Relaxed structures from a DFT study of these cases:
- MoF6 adsorbed on a full inhibitor layer of trimethoxy(propyl)silane (bound by Si(nPr)(OMe)3 + H* → SiC5H13O2* + CH4O; 2.8 per nm²) on amorphous SiO2 with 4.1 OH per nm²
- the reaction O-[C5H13O2Si]* + MoF6 → O-MoF5* + [C5H13O2Si]F at a full inhibitor layer of trimethoxy(propyl)silane (bound by Si(nPr)(OMe)3 + H* → SiC5H13O2* + CH4O; 2.8 per nm²) on amorphous SiO2 with 4.1 OH per nm²
- the reaction MoF6 → MoF5* + F* at a full inhibitor layer of trimethoxy(propyl)silane (bound by Si(nPr)(OMe)3 + H* → SiC5H13O2* + CH4O; 2.8 per nm²) on amorphous SiO2 with 4.1 OH per nm²
- the reaction O-H* + MoF6 → O-MoF5* + HF at a full inhibitor layer of trimethoxy(propyl)silane (bound by Si(nPr)(OMe)3 + H* → SiC5H13O2* + CH4O; 2.8 per nm²) on amorphous SiO2 with 4.1 OH per nm²
- MoF6 adsorbed on a full inhibitor layer of trimethoxy(propyl)silane (bound by Si(nPr)(OMe)3 + H* → SiC5H13O2* + CH4O; 2.8 per nm²), less one molecule per cell, on amorphous SiO2 with 4.1 OH per nm²
- the reaction MoF6 → MoF5* + F* at a full inhibitor layer of trimethoxy(propyl)silane (bound by Si(nPr)(OMe)3 + H* → SiC5H13O2* + CH4O; 2.8 per nm²), less one molecule per cell, on amorphous SiO2 with 4.1 OH per nm²
- the reaction O-H* + MoF6 → O-MoF5* + HF at a full inhibitor layer of trimethoxy(propyl)silane (bound by Si(nPr)(OMe)3 + H* → SiC5H13O2* + CH4O; 2.8 per nm²), less one molecule per cell, on amorphous SiO2 with 4.1 OH per nm²
- the reaction O-[C5H13O2Si]* + MoF6 → O-MoF5* + [C5H13O2Si]F at a full inhibitor layer of trimethoxy(propyl)silane (bound by Si(nPr)(OMe)3 + H* → SiC5H13O2* + CH4O; 2.8 per nm²), less one molecule per cell, on amorphous SiO2 with 4.1 OH per nm²

They can include metastable forms and reference structures, such as a clean host or a free molecule. Learned potentials proposed many of the starting structures, and made any amorphous part.

A slab (C20F5H59MoO68Si33), relaxed in r2SCAN+rVV10 with the first 34 atoms held:
186
Lattice="12.0481 0 0 -0.1842 12.0409 0 0 0 30" pbc="T T F"
H 6.495 8.504 6
H 1.397 2.37 6.221
H 5.891 4.253 6.189
H 11.44 11.547 6.236
O 0.269 11.591 6.618
O 0.771 2.226 6.933
O 8.161 3.645 7.092
H 10.633 4.226 7.212
Si 6.606 3.958 7.436
Si 6.571 8.685 7.449
Si 0.771 0.764 7.654
O 7.192 10.182 7.744
H 2.94 4.14 7.884
Si 9.444 3.98 8.027
O 5.941 2.668 8.148
O 7.549 7.546 8.092
O 5.076 8.57 8.086
O 2.237 0.405 8.21
O 6.488 5.182 8.481
O 9.145 0.083 8.704
O 11.695 0.874 8.784
O 9.067 5.368 8.81
O 3.884 10.753 8.875
O 9.703 2.679 8.951
Si 7.654 6.183 8.968
Si 7.948 10.878 9.001
Si 3.326 0.06 9.346
Si 10.2 1.178 9.301
Si 4.285 9.267 9.312
O 8.806 9.659 9.647
O 2.968 8.441 9.835
O 6.863 11.426 10.101
O 5.329 9.28 10.562
O 2.308 11.819 10.685
Si 3.005 4.307 9.332
O 2.98 5.899 9.498
O 4.47 1.167 9.663
Si 5.36 2.521 9.663
O 4.375 3.751 9.988
O 1.788 3.601 10.139
O 7.338 6.427 10.545
Si 2.825 7.036 10.606
O 6.549 2.645 10.777
O 10.341 1.087 10.901
Si 9.203 9.468 11.219
O 1.398 6.807 11.355
O 10.691 10 11.476
O 11.761 3.266 11.602
O 4.115 7.05 11.606
Si 1.333 3.337 11.673
O 9.002 7.958 11.749
Si 7.121 11.485 11.703
O 9.079 3.185 11.772
Si 10.482 2.336 11.923
Si 4.955 8.421 11.918
Si 7.618 2.461 11.981
Si 7.656 7.081 11.994
Si 1.986 0.317 12.115
O 7.921 0.881 12.075
O 8.198 10.373 12.089
O 2.011 1.949 12.198
O 0.282 11.895 12.309
O 6.397 7.989 12.497
O 1.783 4.591 12.634
O 5.863 11.247 12.685
Si 1.233 6.125 12.836
Si 11.413 10.651 12.769
O 3.973 9.285 12.87
O 7.875 6.005 13.179
O 0.339 9.453 13.265
O 2.711 11.654 13.252
O 10.674 1.825 13.423
O 7.162 2.903 13.467
O 11.844 6.01 13.577
H 9.361 3.914 13.757
O 1.981 7.25 13.766
O 10.335 11.268 13.822
Si 3.355 10.335 13.941
Si 1.169 8.569 14.338
Si 5.924 11.389 14.321
Si 10.253 0.692 14.512
H 4.153 3.674 14.503
O 9.263 4.288 14.64
Si 8.605 5.772 14.617
H 5.852 8.534 14.634
O 6.168 0.896 14.675
H 1.366 2.284 14.693
H 5.571 4.732 14.654
Si 7.352 1.983 14.823
H 0.105 3.536 14.806
O 9.77 6.882 14.771
O 8.735 1.127 14.911
O 2.303 9.565 14.91
O 4.536 10.822 14.904
H 3.947 5.359 15.018
Si 11.332 6.599 15.043
O 7.131 10.546 14.951
C 4.599 4.485 15.089
H 3.78 1.536 15.274
C 0.993 3.123 15.287
H 1.766 3.893 15.319
O 0.072 7.998 15.366
H 5.692 7.006 15.499
C 5.784 8.08 15.613
O 11.22 0.768 15.783
O 7.618 5.924 15.913
O 7.018 2.834 16.138
H 4.936 8.471 16.172
C 3.641 1.331 16.34
O 11.641 5.633 16.288
H 2.283 6.461 16.289
O 7.019 8.353 16.318
H 3.368 0.282 16.446
Si 7.491 9.989 16.449
O 4.72 4.138 16.458
O 9.083 10.173 16.542
O 0.726 2.721 16.617
H 2.835 1.952 16.73
H 9.676 3.03 16.98
H 0.999 11.324 17.017
O 4.836 1.545 17.076
Si 11.624 1.671 17.104
Si 5.659 2.956 17.08
F 9.295 7.572 17.178
C 2.171 6.292 17.366
H 4.49 10.355 17.417
H 10.748 9.402 17.462
H 6.449 11.895 17.523
H 2.774 5.399 17.574
H 9.042 0.565 17.71
Si 0.372 5.961 17.72
F 5.943 6.474 17.685
Mo 7.783 6.655 17.665
C 9.963 10.129 17.664
C 10.118 2.452 17.8
F 9.032 5.282 17.78
H 3.76 7.687 17.779
C 6.565 10.841 17.806
H 10.397 11.115 17.802
H 2.154 8.388 17.899
C 2.744 7.495 18.131
C 0.966 11.676 18.053
O 0.207 0.68 18.23
C 5.203 10.289 18.244
H 8.109 1.897 18.316
O 11.723 7.298 18.342
H 1.96 12.016 18.349
C 9.099 1.447 18.356
H 5.303 9.228 18.494
H 10.383 3.196 18.554
H 9.438 9.839 18.577
H 1.798 3.541 18.707
F 7.621 8.208 18.722
H 0.677 10.836 18.69
H 7.24 10.842 18.671
C 6.062 3.268 18.849
O 0.113 4.76 18.781
H 6.961 3.871 18.981
H 4.623 4.844 19.138
H 4.715 0.063 19.208
H 6.288 2.288 19.288
C 1.068 3.929 19.42
F 7.549 5.95 19.373
C 4.651 11.045 19.446
H 4.002 3.245 19.493
C 4.881 3.89 19.604
C 2.787 7.288 19.64
C 11.179 7.464 19.638
H 10.109 7.671 19.565
C 9.391 1.029 19.791
H 3.679 10.65 19.753
H 10.375 0.565 19.879
H 0.538 3.083 19.861
H 3.429 6.444 19.9
H 1.793 7.087 20.048
H 3.181 8.169 20.15
H 11.661 8.317 20.123
H 8.644 0.321 20.16
H 1.589 4.474 20.212
H 11.32 6.572 20.252
H 5.329 10.963 20.3
H 9.374 1.902 20.449
C 5.176 4.1 21.083
H 6.025 4.774 21.213
H 5.423 3.153 21.57
H 4.319 4.532 21.604

A slab (C20H60O68Si33), relaxed in r2SCAN+rVV10 with the first 34 atoms held:
181
Lattice="12.0481 0 0 -0.1842 12.0409 0 0 0 30" pbc="T T F"
H 6.495 8.504 6
H 1.397 2.37 6.221
H 5.891 4.253 6.189
H 11.44 11.547 6.235
O 0.269 11.591 6.618
O 0.771 2.226 6.933
O 8.161 3.645 7.092
H 10.633 4.226 7.212
Si 6.606 3.958 7.436
Si 6.571 8.685 7.449
Si 0.771 0.764 7.654
O 7.192 10.182 7.744
H 2.94 4.14 7.884
Si 9.444 3.98 8.027
O 5.941 2.668 8.148
O 7.549 7.546 8.092
O 5.076 8.57 8.086
O 2.237 0.405 8.21
O 6.488 5.182 8.481
O 9.145 0.083 8.704
O 11.695 0.874 8.784
O 9.067 5.368 8.81
O 3.884 10.753 8.875
O 9.703 2.679 8.951
Si 7.654 6.183 8.968
Si 7.948 10.878 9.001
Si 3.326 0.06 9.346
Si 10.2 1.178 9.301
Si 4.285 9.267 9.312
O 8.806 9.659 9.647
O 2.968 8.441 9.835
O 6.863 11.426 10.101
O 5.329 9.28 10.562
O 2.308 11.819 10.685
Si 3.016 4.312 9.328
O 3.055 5.906 9.471
O 4.475 1.158 9.662
Si 5.361 2.513 9.662
O 4.366 3.73 9.993
O 1.778 3.655 10.146
O 7.317 6.47 10.516
Si 2.861 7.029 10.585
O 6.54 2.636 10.779
O 10.341 1.085 10.905
Si 9.199 9.476 11.212
O 1.411 6.783 11.276
O 10.675 10.056 11.435
O 11.733 3.265 11.573
O 4.124 7.056 11.615
Si 1.302 3.345 11.663
O 9.029 7.965 11.737
Si 7.115 11.48 11.72
O 9.05 3.169 11.776
Si 10.455 2.343 11.922
Si 4.992 8.411 11.93
Si 7.599 2.45 11.991
Si 7.693 7.064 11.969
Si 1.992 0.336 12.108
O 7.933 0.873 12.052
O 8.185 10.355 12.099
O 2.003 1.967 12.183
O 0.282 11.931 12.299
O 6.425 7.947 12.522
O 1.691 4.589 12.661
Si 1.154 6.132 12.745
Si 11.418 10.678 12.723
O 5.915 11.27 12.793
O 4.019 9.291 12.881
O 8.023 5.892 13.008
O 0.329 9.457 13.177
O 2.715 11.651 13.229
O 11.682 6.125 13.325
O 10.712 1.859 13.441
O 7.07 2.823 13.473
O 1.893 7.213 13.726
O 10.361 11.276 13.813
Si 3.336 10.33 13.926
H 10.011 3.941 14.178
Si 1.11 8.56 14.266
Si 5.908 11.352 14.437
Si 10.254 0.701 14.493
Si 8.539 5.626 14.533
O 9.234 4.162 14.695
O 8.716 1.053 14.83
Si 7.358 1.96 14.837
H 4.363 7.423 14.836
O 2.263 9.525 14.842
O 6.183 0.84 14.893
H 0.937 2.438 14.894
Si 11.254 6.591 14.854
O 9.664 6.779 14.853
O 4.467 10.824 14.946
H 2.702 2.339 15.062
O -0.038 7.989 15.248
O 6.996 10.413 15.176
C 1.755 2.227 15.59
O 7.348 5.679 15.594
H 6.944 6.566 15.718
H 9.619 9.814 15.73
O 6.09 7.958 15.834
O 11.095 0.791 15.855
O 11.78 5.475 15.895
C 4.725 7.555 15.857
O 1.674 0.895 16.09
O 7.184 2.867 16.137
H 1.711 2.955 16.406
H 4.652 6.599 16.38
H 4.098 8.293 16.361
Si 6.768 9.341 16.408
H 4.5 1.76 16.464
H 2.48 5.099 16.61
Si 0.305 0.355 16.808
C 9.45 9.568 16.779
O 0.192 10.769 16.82
O 8.216 8.871 16.949
H 2.34 6.784 17.044
H 10.254 8.919 17.116
H 0.943 8.943 17.327
H 2.151 10.254 17.308
H 10.238 3.392 17.397
Si 0.272 5.647 17.439
C 2.117 5.768 17.398
H 4.71 10.26 17.39
H 9.459 10.489 17.371
H 7.618 0.431 17.638
C 4.438 1.809 17.552
C 1.122 9.99 17.566
H 3.435 2.122 17.838
Si 6.958 2.759 17.752
C 5.701 9.999 17.778
H 6.126 5.437 17.898
H 4.612 0.804 17.956
O 11.599 7 18.007
H 8.942 1.435 18.128
O 5.363 2.742 18.093
H 6.126 10.941 18.14
H 9.829 4.923 18.178
C 7.877 1.253 18.319
C 10.449 4.029 18.26
O 11.846 4.355 18.306
H 0.292 2.149 18.443
H 7.673 6.097 18.435
H 10.921 1.149 18.535
C 12.014 1.103 18.476
O 7.548 4.049 18.536
H 3.942 5.565 18.532
C 6.927 5.323 18.63
H 5.105 8.088 18.613
H 0.975 10.123 18.64
C 2.865 5.503 18.708
H 2.507 0.032 19.029
H 2.678 4.474 19.032
C 5.564 9.023 18.955
H 9.93 7.523 19.081
H 10.184 3.508 19.179
C 10.968 7.224 19.254
H 6.558 8.75 19.324
H 2.599 7.507 19.495
H 8.019 10.78 19.501
H 6.516 5.455 19.635
H 3.733 9.875 19.742
C 0.498 0.449 19.756
C 7.663 0.826 19.772
C 2.475 6.469 19.818
H 11.483 8.032 19.779
H -0.037 11.456 19.821
C 2.014 0.501 19.883
H 6.596 0.645 19.945
H 2.361 1.536 19.926
H 10.981 6.33 19.884
H 9.353 11.806 20.021
H 1.431 6.337 20.113
C 4.734 9.608 20.091
C 8.282 11.625 20.144
H 7.933 1.653 20.437
H 5.198 10.519 20.48
H 0.057 0.961 20.618
H 3.089 6.322 20.709
H 2.176 12.037 20.787
H 4.626 8.904 20.918
H 8.109 11.325 21.18

A slab (C20F6H60MoO68Si33), relaxed in r2SCAN+rVV10 with the first 34 atoms held:
188
Lattice="12.0481 0 0 -0.1842 12.0409 0 0 0 30" pbc="T T F"
H 6.495 8.504 6
H 1.397 2.37 6.221
H 5.891 4.253 6.189
H 11.44 11.547 6.236
O 0.269 11.591 6.618
O 0.771 2.226 6.933
O 8.161 3.645 7.092
H 10.633 4.226 7.212
Si 6.606 3.958 7.436
Si 6.571 8.685 7.449
Si 0.771 0.764 7.654
O 7.192 10.182 7.744
H 2.94 4.14 7.884
Si 9.444 3.98 8.027
O 5.941 2.668 8.148
O 7.549 7.546 8.092
O 5.076 8.57 8.086
O 2.237 0.405 8.21
O 6.488 5.182 8.481
O 9.145 0.083 8.704
O 11.695 0.874 8.784
O 9.067 5.368 8.81
O 3.884 10.753 8.875
O 9.703 2.679 8.951
Si 7.654 6.183 8.968
Si 7.948 10.878 9.001
Si 3.326 0.06 9.346
Si 10.2 1.178 9.301
Si 4.285 9.267 9.312
O 8.806 9.659 9.647
O 2.968 8.441 9.835
O 6.863 11.426 10.101
O 5.329 9.28 10.562
O 2.308 11.819 10.685
Si 3.018 4.344 9.295
O 3.161 5.937 9.362
O 4.475 1.15 9.644
Si 5.335 2.514 9.656
O 4.312 3.707 10
O 1.706 3.787 10.067
O 7.297 6.439 10.529
Si 2.984 6.994 10.534
O 6.487 2.655 10.78
O 10.365 1.21 10.924
Si 9.132 9.461 11.24
O 1.629 6.566 11.318
Si 1.198 3.31 11.511
O 11.644 3.502 11.501
O 4.24 7.051 11.548
O 8.94 3.266 11.704
O 8.986 7.939 11.713
O 10.583 9.99 11.674
Si 7.073 11.524 11.72
O 1.662 1.837 11.895
Si 10.385 2.538 11.876
Si 5.003 8.441 11.94
Si 7.524 2.503 12.007
Si 7.655 7.051 11.983
Si 1.854 0.25 12.059
O 7.88 0.925 12.079
O 8.075 10.332 12.085
O 0.197 11.767 12.333
O 6.425 7.977 12.553
O 2.029 4.147 12.696
O 5.829 11.336 12.744
F 4.088 2.523 12.857
Si 1.298 6.888 12.854
O 0.874 8.439 12.911
O 3.97 9.289 12.871
Si 11.035 10.912 12.921
O 8.005 5.944 13.085
O 2.658 11.703 13.185
O 10.628 2.239 13.457
O 7.01 2.946 13.474
O 9.85 11.808 13.535
F 4.489 4.952 13.616
O 0.177 5.981 13.577
F 2.616 6.776 13.729
Si 3.27 10.373 13.877
Mo 3.236 3.683 14.026
O 11.535 10.114 14.227
H 9.863 3.831 14.254
Si 0.682 9.079 14.406
Si 5.83 11.45 14.388
Si 10.121 1.07 14.487
F 2.09 2.335 14.563
Si 8.669 5.739 14.562
O 9.976 6.725 14.652
O 6.157 0.928 14.83
O 9.168 4.219 14.797
H 4.49 7.935 14.831
O 2.122 9.687 14.791
Si 7.21 2.156 14.902
O 4.396 10.895 14.894
O 8.672 1.456 15.047
Si 11.532 6.489 14.982
O 6.924 10.508 15.105
H 9.219 8.958 15.162
F 4.374 2.997 15.296
F 2.517 4.767 15.315
O 0.231 7.888 15.396
O 11.177 0.881 15.677
O 7.644 6.015 15.755
H 7.124 6.848 15.816
C 4.777 7.75 15.863
H 9.645 10.465 15.972
H 4.679 6.681 16.059
O 6.139 8.117 16.076
C 9.399 9.417 16.134
O 6.89 3.02 16.209
O 11.782 5.459 16.18
H 3.517 0.893 16.452
H 4.111 8.306 16.528
Si 6.763 9.593 16.464
H 10.242 8.921 16.611
O 0.274 10.984 16.818
O 8.265 9.298 16.99
Si 11.665 0.313 17.137
H 10.63 3.102 17.092
H 2.063 10.076 17.235
C 3.719 1.347 17.425
H 4.758 10.601 17.438
H 3.165 2.284 17.498
H 9.136 11.932 17.548
O 5.11 1.546 17.593
Si 6.025 2.88 17.6
H 9.482 4.317 17.666
H 2.164 6.728 17.659
O 0.629 1.43 17.754
O 5.065 4.189 17.809
H 2.247 4.993 17.834
Si -0.042 5.705 17.797
H 6.4 5.794 17.826
H 9.158 6.77 17.764
C 1.148 10.367 17.756
C 5.762 10.368 17.808
C 10.306 3.664 17.969
H 6.201 11.342 18.058
H 3.374 0.669 18.209
C 1.743 5.886 18.224
H 0.674 9.474 18.172
C 9.993 12.039 18.225
H 4.735 6.129 18.349
O 11.173 7.037 18.261
C 5.545 5.399 18.382
O 11.393 4.39 18.532
C 9.792 6.98 18.63
H 10.419 9.957 18.637
H 1.423 11.043 18.571
H 7.908 1.878 18.731
H 9.944 2.979 18.733
H 9.966 0.902 18.807
H 5.194 8.536 18.815
C 7.197 2.664 19.017
H 9.508 7.952 19.029
C 0.828 1.794 19.109
H 1.302 2.774 19.131
C 5.667 9.492 19.066
H 7.797 3.567 19.161
C 10.042 10.831 19.173
H 5.833 5.252 19.429
H 9.631 6.213 19.393
H 6.673 9.243 19.421
H 9.02 10.576 19.471
H 1.477 1.074 19.617
H 11.931 1.863 19.654
C 2.035 6.053 19.726
H 2.493 8.168 19.678
H 3.874 10.427 19.843
H 3.066 5.748 19.928
H 0.803 7.813 20.042
H 5.842 1.428 20.149
C 1.829 7.482 20.214
C 4.882 10.171 20.181
H -0.123 11.265 20.183
C 6.511 2.274 20.329
H 1.404 5.371 20.306
C 10.879 11.063 20.423
H 5.37 11.099 20.488
H 5.87 3.094 20.671
H 10.505 11.917 20.995
H 8.125 1.063 21.11
H 4.789 9.53 21.06
H 10.858 10.188 21.077
H 2.046 7.576 21.28
C 7.512 1.914 21.421
H 8.188 2.748 21.625
H 7.017 1.645 22.356

A slab (C20F6H60MoO68Si33), relaxed in r2SCAN+rVV10 with the first 34 atoms held:
188
Lattice="12.0481 0 0 -0.1842 12.0409 0 0 0 30" pbc="T T F"
H 6.495 8.504 6
H 1.397 2.37 6.221
H 5.891 4.253 6.189
H 11.44 11.547 6.236
O 0.269 11.591 6.618
O 0.771 2.226 6.933
O 8.161 3.645 7.092
H 10.633 4.226 7.212
Si 6.606 3.958 7.436
Si 6.571 8.685 7.449
Si 0.771 0.764 7.654
O 7.192 10.182 7.744
H 2.94 4.14 7.884
Si 9.444 3.98 8.027
O 5.941 2.668 8.148
O 7.549 7.546 8.092
O 5.076 8.57 8.086
O 2.237 0.405 8.21
O 6.488 5.182 8.481
O 9.145 0.083 8.704
O 11.695 0.874 8.784
O 9.067 5.368 8.81
O 3.884 10.753 8.875
O 9.703 2.679 8.951
Si 7.654 6.183 8.968
Si 7.948 10.878 9.001
Si 3.326 0.06 9.346
Si 10.2 1.178 9.301
Si 4.285 9.267 9.312
O 8.806 9.659 9.647
O 2.968 8.441 9.835
O 6.863 11.426 10.101
O 5.329 9.28 10.562
O 2.308 11.819 10.685
Si 3.015 4.342 9.295
O 3.154 5.935 9.364
O 4.474 1.151 9.644
Si 5.334 2.515 9.656
O 4.312 3.708 9.998
O 1.704 3.779 10.064
O 7.295 6.437 10.529
Si 2.98 6.994 10.534
O 6.484 2.656 10.782
O 10.363 1.208 10.924
Si 9.133 9.459 11.24
O 1.621 6.574 11.315
Si 1.196 3.307 11.51
O 11.642 3.5 11.499
O 4.238 7.05 11.546
O 8.937 3.266 11.702
O 8.983 7.937 11.712
O 10.587 9.978 11.68
Si 7.072 11.522 11.72
O 1.658 1.834 11.899
Si 10.382 2.539 11.873
Si 5 8.44 11.94
Si 7.521 2.503 12.009
Si 7.652 7.05 11.983
Si 1.853 0.247 12.06
O 7.874 0.924 12.083
O 8.08 10.334 12.084
O 0.197 11.762 12.33
O 6.422 7.977 12.552
O 2.027 4.149 12.69
O 5.83 11.322 12.742
F 4.087 2.526 12.845
Si 1.295 6.888 12.853
O 0.875 8.44 12.915
O 3.966 9.285 12.873
Si 11.037 10.907 12.923
O 8.001 5.945 13.087
O 2.656 11.699 13.187
O 10.623 2.241 13.454
O 7.012 2.949 13.478
O 9.852 11.807 13.534
F 4.492 4.953 13.608
O 0.174 5.981 13.576
F 2.615 6.773 13.725
Si 3.268 10.369 13.881
Mo 3.238 3.686 14.017
H 9.851 3.828 14.25
O 11.54 10.117 14.233
Si 0.682 9.077 14.411
Si 5.831 11.442 14.385
Si 10.121 1.069 14.484
F 2.088 2.341 14.557
Si 8.666 5.738 14.564
O 9.974 6.722 14.654
O 6.158 0.923 14.813
O 9.162 4.218 14.799
H 4.496 7.9 14.834
O 2.122 9.684 14.799
Si 7.21 2.151 14.901
O 4.398 10.889 14.895
O 8.673 1.453 15.048
Si 11.53 6.486 14.983
O 6.927 10.507 15.109
H 9.243 8.957 15.155
F 4.376 2.994 15.282
F 2.525 4.769 15.311
O 0.229 7.884 15.398
O 11.18 0.887 15.671
O 7.643 6.015 15.759
H 7.122 6.847 15.821
C 4.771 7.759 15.877
H 9.64 10.473 15.962
H 4.657 6.702 16.121
O 6.137 8.118 16.083
C 9.412 9.421 16.126
O 6.882 2.995 16.221
O 11.777 5.45 16.176
H 3.441 0.869 16.421
H 4.106 8.355 16.508
Si 6.774 9.589 16.467
H 10.263 8.942 16.606
O 0.274 11.004 16.834
O 8.278 9.283 16.978
Si 11.658 0.331 17.138
H 10.509 3.157 17.056
H 2.09 10.156 17.269
C 3.668 1.325 17.388
O 5.064 1.495 17.527
H 3.134 2.272 17.465
H 4.812 10.664 17.486
H 9.132 11.934 17.523
Si 5.996 2.815 17.596
H 2.203 6.592 17.646
H 9.401 4.368 17.712
O 0.608 1.463 17.753
O 5.048 4.125 17.841
Si -0.049 5.673 17.796
H 6.388 5.725 17.806
H 9.187 6.816 17.784
C 1.149 10.388 17.772
C 5.805 10.363 17.835
H 2.207 4.863 17.858
C 10.223 3.691 17.965
H 0.701 9.46 18.139
H 6.298 11.301 18.12
C 10.162 0.014 18.212
H 3.321 0.657 18.18
C 1.741 5.784 18.228
O 11.212 7.031 18.267
C 5.553 5.334 18.394
H 4.745 6.066 18.392
O 11.337 4.378 18.522
C 9.833 7.012 18.645
H 10.434 9.985 18.65
H 1.371 11.04 18.623
H 7.844 1.74 18.72
H 9.873 2.982 18.711
H 9.936 0.92 18.783
H 5.112 8.545 18.783
C 7.141 2.526 19.024
H 9.578 7.994 19.04
C 0.813 1.824 19.107
H 1.304 2.795 19.129
C 5.683 9.441 19.056
H 7.754 3.41 19.225
C 10.025 10.855 19.17
H 5.88 5.185 19.429
H 9.657 6.254 19.414
H 6.676 9.084 19.351
H 9.001 10.58 19.442
H 1.449 1.093 19.616
H 2.6 8.059 19.619
H 11.916 1.91 19.65
C 2.04 5.97 19.726
H 3.053 5.615 19.936
H 0.9 7.796 20.015
H 4.027 10.509 19.963
H 5.707 1.287 20.053
C 1.911 7.419 20.18
C 5.016 10.132 20.239
H 11.865 11.353 20.224
C 6.413 2.086 20.299
H 1.373 5.338 20.322
C 10.822 11.115 20.44
H 5.612 10.985 20.574
H 5.807 2.914 20.683
H 7.949 0.744 21.019
H 10.405 11.956 21.001
H 4.893 9.454 21.087
H 10.815 10.24 21.094
H 2.148 7.527 21.24
C 7.372 1.601 21.38
H 8.084 2.381 21.657
H 6.842 1.29 22.283

A slab (C20H60O68Si33), relaxed in r2SCAN+rVV10 with the first 34 atoms held:
181
Lattice="12.0481 0 0 -0.1842 12.0409 0 0 0 30" pbc="T T F"
H 6.495 8.504 6
H 1.397 2.37 6.221
H 5.891 4.253 6.189
H 11.44 11.547 6.235
O 0.269 11.591 6.618
O 0.771 2.226 6.933
O 8.161 3.645 7.092
H 10.633 4.226 7.212
Si 6.606 3.958 7.436
Si 6.571 8.685 7.449
Si 0.771 0.764 7.654
O 7.192 10.182 7.744
H 2.94 4.14 7.884
Si 9.444 3.98 8.027
O 5.941 2.668 8.148
O 7.549 7.546 8.092
O 5.076 8.57 8.086
O 2.237 0.405 8.21
O 6.488 5.182 8.481
O 9.145 0.083 8.704
O 11.695 0.874 8.784
O 9.067 5.368 8.81
O 3.884 10.753 8.875
O 9.703 2.679 8.951
Si 7.654 6.183 8.968
Si 7.948 10.878 9.001
Si 3.326 0.06 9.346
Si 10.2 1.178 9.301
Si 4.285 9.267 9.312
O 8.806 9.659 9.647
O 2.968 8.441 9.835
O 6.863 11.426 10.101
O 5.329 9.28 10.562
O 2.308 11.819 10.685
Si 3.015 4.303 9.329
O 3.018 5.897 9.481
O 4.468 1.164 9.66
Si 5.359 2.515 9.66
O 4.378 3.745 9.99
O 1.798 3.606 10.143
O 7.302 6.462 10.515
Si 2.847 7.03 10.588
O 6.53 2.62 10.781
O 10.354 1.114 10.902
Si 9.184 9.467 11.218
O 1.404 6.794 11.299
O 11.733 3.312 11.55
O 10.664 10.015 11.479
O 4.119 7.051 11.609
O 9.036 3.19 11.726
Si 1.3 3.334 11.661
O 9.009 7.955 11.737
Si 7.112 11.49 11.716
Si 10.452 2.395 11.905
Si 4.988 8.404 11.926
Si 7.61 2.45 11.975
Si 7.678 7.051 11.966
Si 1.975 0.309 12.111
O 7.949 0.872 12.053
O 8.161 10.345 12.1
O 1.956 1.94 12.208
O 0.289 11.847 12.309
O 6.414 7.933 12.529
O 1.74 4.581 12.64
Si 1.19 6.117 12.765
Si 11.394 10.638 12.775
O 5.885 11.31 12.767
O 4.025 9.279 12.894
O 8.01 5.879 13.005
O 2.701 11.629 13.239
O 0.233 9.394 13.318
O 10.725 1.864 13.392
O 11.746 6.063 13.403
O 7.089 2.828 13.46
O 1.934 7.206 13.736
O 10.343 11.299 13.828
Si 3.331 10.31 13.936
Si 1.119 8.508 14.338
H 4.371 3.175 14.435
Si 5.888 11.379 14.411
Si 10.271 0.748 14.459
H 5.338 4.67 14.51
Si 8.555 5.643 14.518
O 9.288 4.188 14.564
O 8.734 1.085 14.845
Si 7.371 1.97 14.829
H 3.587 4.715 14.823
O 9.693 6.785 14.843
O 6.181 0.862 14.889
Si 11.275 6.506 14.914
O 2.265 9.512 14.87
O 4.457 10.846 14.945
C 4.5 4.13 14.954
H 4.349 7.535 14.991
H 9.535 9.28 15.131
O 6.987 10.419 15.094
H 1.713 1.89 15.237
H 9.896 4.054 15.301
O 0.061 7.842 15.372
O 7.37 5.719 15.591
O 11.167 0.918 15.772
H 6.97 6.6 15.773
O 6.123 7.996 15.946
H 2.698 0.591 15.957
O 11.588 5.351 16.006
C 4.746 7.621 16.004
O 7.206 2.887 16.132
C 2.21 1.551 16.153
C 9.492 9.555 16.182
O 4.696 3.927 16.347
H 9.468 10.642 16.26
H 2.968 2.281 16.432
Si 6.842 9.405 16.384
H 4.68 6.65 16.498
H 2.294 5.239 16.572
H 4.157 8.355 16.556
H 10.383 9.19 16.685
O 8.348 8.98 16.809
O 0.223 10.968 16.801
Si 12.015 0.48 17.086
Si 5.988 3.34 17.14
O 1.276 1.442 17.228
H 5.147 1.105 17.341
H 2.091 10.442 17.542
H 4.9 10.417 17.475
C 1.927 5.083 17.594
Si 0.1 5.376 17.56
H 0.837 9.179 17.595
H 9.854 7.156 17.696
C 1.03 10.245 17.726
H 9.077 0.11 17.81
H 2.078 4.014 17.784
C 5.919 10.17 17.792
H 8.567 4.489 17.983
H 6.389 11.132 18.029
C 5.477 1.83 18.095
O 6.492 4.538 18.124
O 11.233 4.219 18.277
O 11.843 6.811 18.281
H 3.834 5.667 18.386
H 2.658 6.973 18.353
H 6.379 1.391 18.544
C 10.99 0.718 18.606
H 10.742 1.784 18.607
C 2.781 5.906 18.568
C 10.518 7.254 18.56
C 7.77 4.562 18.728
H 9.728 10.873 18.666
C 9.51 11.945 18.693
H 3.539 2.533 18.767
H 5.478 8.301 18.802
H 10.564 8.308 18.836
H 0.798 10.514 18.763
C 5.879 9.291 19.048
C 4.4 1.991 19.175
H 7.874 5.51 19.259
H 10.09 6.691 19.394
H 6.901 9.119 19.402
H 11.601 0.552 19.501
H 4.018 1.002 19.451
H 7.883 3.745 19.453
C 11.32 4.01 19.68
H 4.007 10.049 19.832
C 8.893 0.228 19.948
H 0.114 3.354 19.921
H 8.623 1.287 19.974
H 10.397 3.533 20.014
C 2.46 5.65 20.033
H 7.785 11.687 19.998
H 5.229 3.718 20.2
H 11.442 4.951 20.226
C 5.042 9.913 20.159
H 2.521 4.583 20.265
H 1.457 5.998 20.284
C 4.911 2.698 20.425
H 5.428 10.899 20.433
H 3.164 6.17 20.687
H 9.472 0.013 20.849
H 5.77 2.165 20.843
H 5.032 9.292 21.056
H 4.143 2.746 21.199
